Relaxed structures: In0.125Al0.25Ga0.625Sb/In0.125Al0.875Sb on GaSb(001)

Each layer is strained to the substrate's lattice, and an alloy is one quasirandom cell.

A superlattice of the two layers (Al27Ga13In8Sb48), relaxed in r2SCAN:
96
Lattice="8.6394 0 0 0 8.6394 0 0 0 37.6299" pbc="T T T"
Ga 4.324 4.32 0.823
Ga 8.63 4.322 0.772
Al 4.332 8.626 0.782
In 8.625 8.624 0.768
Sb 2.144 4.257 2.299
Sb 2.24 0.072 2.37
Sb 6.489 4.321 2.355
Sb 6.4 8.623 2.435
Al 2.165 2.18 3.942
Al 6.472 2.171 3.942
Ga 6.463 6.453 3.94
In 2.159 6.464 3.968
Sb 4.319 2.172 5.501
Sb 8.637 2.16 5.491
Sb 4.408 6.47 5.573
Sb 8.537 6.48 5.559
Ga 4.336 0.014 7.055
Ga 8.617 0.012 7.055
Ga 4.334 4.307 7.05
Ga 8.619 4.308 7.051
Sb 2.167 4.323 8.549
Sb 6.478 0.013 8.604
Sb 6.466 4.306 8.58
Sb 2.156 8.626 8.569
Al 2.17 2.168 10.104
Ga 6.462 2.175 10.105
Ga 2.173 6.46 10.101
Ga 6.464 6.463 10.103
Sb 8.614 2.241 11.594
Sb 8.636 6.404 11.604
Sb 4.34 2.155 11.652
Sb 4.32 6.482 11.662
Al 4.35 0.009 13.222
In 8.61 0.01 13.239
Ga 4.337 4.312 13.17
Ga 8.605 4.315 13.203
Sb 2.171 4.234 14.661
Sb 2.252 0.102 14.802
Sb 6.451 4.326 14.766
Sb 6.389 8.628 14.911
In 2.194 6.442 16.329
Al 2.198 2.213 16.372
Al 6.443 2.2 16.383
Ga 6.437 6.435 16.38
Sb 0.005 2.261 17.866
Sb 8.567 6.396 17.91
Sb 4.317 2.193 17.99
Sb 4.382 6.46 18.03
In 0.009 0.014 19.513
Al 4.317 0.009 19.526
Al 0.005 4.322 19.529
Al 4.319 4.322 19.579
Sb 2.149 4.325 21.122
Sb 6.495 4.388 21.075
Sb 6.401 8.576 21.13
Sb 2.243 0.005 21.178
Al 2.17 2.177 22.704
In 6.476 2.177 22.745
Al 2.169 6.472 22.704
Al 6.475 6.469 22.709
Sb 0.097 2.16 24.346
Sb 0.003 6.483 24.258
Sb 4.321 6.471 24.27
Sb 4.227 2.169 24.359
Al 0.017 4.34 25.848
Al 4.309 4.34 25.849
Al 0.016 8.621 25.848
Al 4.308 8.62 25.848
Sb 6.483 0 27.389
Sb 2.172 4.332 27.401
Sb 6.473 4.321 27.379
Sb 2.161 8.629 27.41
Al 2.175 2.167 28.943
Al 6.469 2.166 28.942
Al 2.173 6.475 28.94
Al 6.468 6.474 28.939
Sb 0.013 6.402 30.441
Sb 4.32 2.145 30.522
Sb 0.004 2.233 30.464
Sb 4.308 6.493 30.498
Al 4.303 4.333 32.034
Al 0.027 4.332 32.075
In 0.028 8.624 32.105
Al 4.299 8.624 32.088
Sb 6.464 4.413 33.545
Sb 2.188 4.319 33.643
Sb 6.391 8.539 33.683
Sb 2.255 0 33.78
In 6.447 2.202 35.213
Al 2.204 2.204 35.265
Al 2.197 6.435 35.264
Al 6.444 6.426 35.26
Sb 0.064 2.247 36.803
Sb 8.638 6.38 36.753
Sb 4.267 2.181 36.923
Sb 4.322 6.443 36.873
